Relaxed crystal structures

ZnC3H9P2O6N·H2O (P-1), relaxed in HSE06+D3:
{"group": "P-1", "cell": {"a": 7.553, "b": 7.864, "c": 8.482, "alpha": 89.63, "beta": 64.38, "gamma": 82.11}, "sites": [["N", "2i", 0.102, 0.2529, 0.2817], ["H", "2i", 0.0063, 0.3423, 0.0948], ["H", "2i", 0.0192, 0.0542, 0.1754], ["H", "2i", 0.0762, 0.2943, 0.4078], ["H", "2i", 0.1164, -0.0103, 0.3275], ["H", "2i", 0.1282, 0.8946, 0.5961], ["H", "2i", 0.172, 0.618, 0.6859], ["H", "2i", 0.2525, 0.7248, -0.0073], ["H", "2i", 0.2932, 0.6246, 0.3429], ["H", "2i", 0.3381, 0.1424, 0.05], ["H", "2i", 0.3603, 0.35, 0.1089], ["H", "2i", 0.4506, 0.4722, 0.3507], ["Zn", "2i", 0.4227, 0.2329, 0.636], ["C", "2i", 0.0165, 0.6162, 0.7749], ["C", "2i", 0.0212, 0.0882, 0.2985], ["C", "2i", 0.3172, 0.227, 0.1599], ["P", "2i", 0.0291, 0.6059, 0.2219], ["P", "2i", 0.4876, 0.1386, 0.2504], ["O", "2i", 0.0624, 0.6511, 0.378], ["O", "2i", 0.1463, 0.2879, 0.7914], ["O", "2i", 0.2186, 0.6079, 0.0483], ["O", "2i", 0.3113, 0.8775, 0.903], ["O", "2i", 0.4285, 0.9695, 0.3302], ["O", "2i", 0.4317, 0.5947, 0.3272], ["O", "2i", 0.4582, 0.2711, 0.3959]]}

PF3 (R3m), relaxed in HSE06+D3:
{"group": "R3m", "cell": {"a": 7.751, "c": 4.316}, "sites": [["P", "3a", 0, 0, 0], ["F", "9b", 0.1012, -0.1012, -0.1836]]}

PF3 (Pnma), relaxed in HSE06+D3:
{"group": "Pnma", "cell": {"a": 7.536, "b": 8.342, "c": 4.749}, "sites": [["P", "4c", 0.0307, 0.25, -0.0092], ["F", "4c", 0.0527, 0.25, 0.6609], ["F", "8d", 0.1633, 0.1087, 0.0521]]}

PF3 (P213), relaxed in HSE06+D3:
{"group": "P2_13", "cell": {"a": 6.73}, "sites": [["P", "4a", 0.2613, 0.2613, 0.2613], ["F", "12b", 0.48, 0.3114, 0.1961]]}

PF3 (P213), relaxed in optB86b-vdW:
{"group": "P2_13", "cell": {"a": 6.631}, "sites": [["P", "4a", 0.2599, 0.2599, 0.2599], ["F", "12b", 0.4856, 0.3116, 0.1931]]}

PF3 (P213), relaxed in r2SCAN:
{"group": "P2_13", "cell": {"a": 6.788}, "sites": [["P", "4a", 0.2831, 0.2831, 0.2831], ["F", "12b", 0.496, 0.3446, 0.2123]]}

POF3 (R3m), relaxed in HSE06+D3:
{"group": "R3m", "cell": {"a": 7.813, "c": 4.718}, "sites": [["P", "3a", 0, 0, 0], ["O", "3a", 0, 0, 0.3046], ["F", "9b", 0.101, -0.101, -0.1419]]}

SiPOF5 (Cm), relaxed in HSE06+D3:
{"group": "Cm", "cell": {"a": 4.781, "b": 8.418, "c": 6.654, "beta": 103.69}, "sites": [["Si", "2a", 0, 0, 0], ["O", "2a", -0.0234, 0, 0.238], ["P", "2a", 0.1751, 0, 0.4683], ["F", "4b", 0.3872, 0.1395, 0.4458], ["F", "2a", 0.3237, 0, -0.0096], ["F", "4b", -0.1514, 0.1505, -0.1116]]}

PF3 (I-43d), relaxed in HSE06+D3:
{"group": "I-43d", "cell": {"a": 10.692}, "sites": [["P", "16c", -0.0027, -0.0027, -0.0027], ["F", "48e", 0.0976, 0.0865, -0.0633]]}

PF3 (R3m), relaxed in HSE06+D3:
{"group": "R3m", "cell": {"a": 15.291, "c": 4.712}, "sites": [["P", "9b", 0.1607, -0.1607, 0.3333], ["F", "9b", 0.1717, -0.1717, 0.6614], ["F", "18c", 0.2746, -0.1206, 0.2547]]}

PF3 (P63mc), relaxed in HSE06+D3:
{"group": "P6_3mc", "cell": {"a": 5.999, "c": 4.875}, "sites": [["P", "2b", "1/3", "2/3", 0], ["F", "6c", 0.2027, 0.7973, 0.1627]]}

PF3 (Pa-3), relaxed in HSE06+D3:
{"group": "Pa-3", "cell": {"a": 8.289}, "sites": [["P", "8c", 0.1562, 0.1562, 0.1562], ["F", "24d", 0.2351, 0.0372, 0.0315]]}

PF3 (R-3), relaxed in HSE06+D3:
{"group": "R-3", "cell": {"a": 16.74, "c": 5.568}, "sites": [["P", "18f", 0.1966, 0.0044, 0.2485], ["F", "18f", 0.2743, 0.0608, 0.0598], ["F", "18f", 0.1556, 0.0714, 0.2594], ["F", "18f", 0.2586, 0.0421, 0.479]]}

PF3 (Cm), relaxed in HSE06+D3:
{"group": "Cm", "cell": {"a": 6.295, "b": 6.406, "c": 4.684, "beta": 129.88}, "sites": [["P", "2a", 0, 0, 0], ["F", "2a", 0.3131, 0, 0.1779], ["F", "4b", 0.4057, 0.3159, 0.7192]]}
